Relaxed structures: Fm-3m Ag(110) on P-4m2 AlGaAs2(112) [zincblende (110)]

4 cells of Ag(110) on 1 of AlGaAs2(112), with [1-10] along [1-10]; the film is strained by −1.9% and −2.1% in the plane and +2.3% along its normal. The learned potential PET-MAD placed the film on the substrate, for up to three pairs of terminations. DFT then relaxed up to 6 Å on each side of the interface, with the rest of the substrate held and the rest of the film rigid, and the same atoms of each slab alone.

The interface (32 Ag, 11 Al, 22 As and 11 Ga atoms), relaxed in r2SCAN+rVV10:
76
Lattice="5.6511 0 0 0 8.0066 0 0 0 46.08" pbc="T T F"
As 4.044 1.961 6.776
As 4.072 5.956 6.785
Ga 5.232 3.949 7.462
Al 5.232 7.971 7.45
Ga 2.84 1.949 8.935
Al 2.84 5.964 8.91
As 1.424 3.96 9.034
As 1.417 7.957 9.021
As 4.22 1.963 11.002
Al 5.641 3.962 11.03
As 4.205 5.951 10.983
Ga 5.63 7.954 11.028
Al 2.825 1.95 13.011
As 1.413 3.95 13.009
Ga 2.825 5.953 13.011
As 1.413 7.957 13.013
As 4.238 1.955 15.01
Ga 0 3.959 15.012
As 4.238 5.963 15.014
Al 0 7.962 15.012
Ga 2.825 1.965 17.014
As 1.413 3.969 17.016
Al 2.825 5.968 17.014
As 1.413 7.968 17.012
As 4.238 1.974 19.018
Al 0 3.974 19.016
As 4.238 5.973 19.014
Ga 0 7.977 19.016
Al 2.825 1.98 21.017
As 1.413 3.979 21.015
Ga 2.825 5.983 21.017
As 1.413 7.987 21.019
As 4.247 1.956 22.997
Ga 5.648 3.966 23.04
As 4.233 5.965 23.008
Al 0.001 7.959 23.037
Ga 2.764 1.939 24.928
Al 2.78 5.931 24.965
As 1.38 3.939 25.085
As 1.393 7.937 25.064
As 4.143 1.972 26.944
As 4.192 5.929 26.941
Ga 5.573 7.955 27.045
Al 5.638 3.912 27.136
Ag 2.723 1.654 29.036
Ag 2.72 5.695 29.025
Ag 5.645 1.642 29.127
Ag 5.635 5.706 29.142
Ag 1.332 3.685 30.45
Ag 4.162 3.664 30.489
Ag 1.341 7.686 30.517
Ag 4.158 7.674 30.53
Ag 2.726 1.682 31.968
Ag 5.561 1.679 32.02
Ag 2.728 5.658 31.964
Ag 5.56 5.666 32.023
Ag 1.319 3.663 33.456
Ag 4.13 3.672 33.462
Ag 1.32 7.666 33.461
Ag 4.129 7.676 33.462
Ag 2.724 1.663 34.941
Ag 5.549 1.663 34.941
Ag 2.724 5.667 34.941
Ag 5.549 5.667 34.941
Ag 1.314 3.664 36.404
Ag 4.139 3.664 36.404
Ag 1.314 7.668 36.404
Ag 4.139 7.668 36.404
Ag 2.723 1.663 37.92
Ag 5.549 1.663 37.92
Ag 2.723 5.667 37.92
Ag 5.549 5.667 37.92
Ag 1.309 3.664 39.3
Ag 4.134 3.664 39.3
Ag 1.309 7.668 39.3
Ag 4.134 7.668 39.3

The slab of P-4m2 AlGaAs2(112) [zincblende (110)] alone (11 Al, 22 As and 11 Ga atoms), relaxed in r2SCAN+rVV10:
44
Lattice="5.6511 0 0 0 8.0066 0 0 0 33.6" pbc="T T F"
As 4.044 1.961 6.563
As 4.072 5.956 6.572
Ga 5.232 3.949 7.248
Al 5.232 7.971 7.237
Ga 2.84 1.949 8.721
Al 2.84 5.964 8.696
As 1.424 3.96 8.821
As 1.417 7.957 8.807
As 4.22 1.963 10.789
Al 5.641 3.962 10.817
As 4.205 5.951 10.769
Ga 5.63 7.954 10.815
Al 2.825 1.95 12.797
As 1.413 3.95 12.795
Ga 2.825 5.953 12.797
As 1.413 7.957 12.799
As 4.238 1.955 14.797
Ga 0 3.959 14.799
As 4.238 5.963 14.801
Al 0 7.962 14.799
Ga 2.825 1.965 16.8
As 1.413 3.969 16.802
Al 2.825 5.968 16.8
As 1.413 7.968 16.798
As 4.238 1.974 18.804
Al 0 3.974 18.802
As 4.238 5.973 18.8
Ga 0 7.977 18.802
Al 2.825 1.98 20.804
As 1.413 3.979 20.802
Ga 2.825 5.983 20.804
As 1.413 7.987 20.806
As 4.219 1.97 22.824
Ga 5.634 3.979 22.784
As 4.209 5.983 22.833
Al 5.643 7.976 22.787
As 1.42 3.975 24.794
As 1.424 7.974 24.79
Ga 2.84 1.974 24.886
Al 2.846 5.971 24.908
Al 5.232 3.965 26.357
Ga 5.236 7.984 26.36
As 4.047 1.968 27.044
As 4.072 5.976 27.042

The strained slab of Fm-3m Ag(110) alone (32 Ag atoms), relaxed in r2SCAN+rVV10:
32
Lattice="5.6511 0 0 0 8.0066 0 0 0 24" pbc="T T F"
Ag 2.692 1.622 6.901
Ag 5.518 1.622 6.901
Ag 2.692 5.625 6.901
Ag 5.518 5.625 6.901
Ag 1.281 3.623 8.282
Ag 4.106 3.623 8.282
Ag 1.281 7.626 8.282
Ag 4.106 7.626 8.282
Ag 2.694 1.621 9.796
Ag 5.52 1.621 9.796
Ag 2.694 5.624 9.796
Ag 5.52 5.624 9.796
Ag 1.28 3.622 11.259
Ag 4.106 3.622 11.259
Ag 1.28 7.625 11.259
Ag 4.106 7.625 11.259
Ag 2.692 1.619 12.74
Ag 5.517 1.619 12.74
Ag 2.692 5.622 12.74
Ag 5.517 5.622 12.74
Ag 1.282 3.62 14.203
Ag 4.107 3.62 14.203
Ag 1.282 7.624 14.203
Ag 4.107 7.624 14.203
Ag 2.691 1.619 15.719
Ag 5.517 1.619 15.719
Ag 2.691 5.622 15.719
Ag 5.517 5.622 15.719
Ag 1.277 3.62 17.099
Ag 4.102 3.62 17.099
Ag 1.277 7.624 17.099
Ag 4.102 7.624 17.099
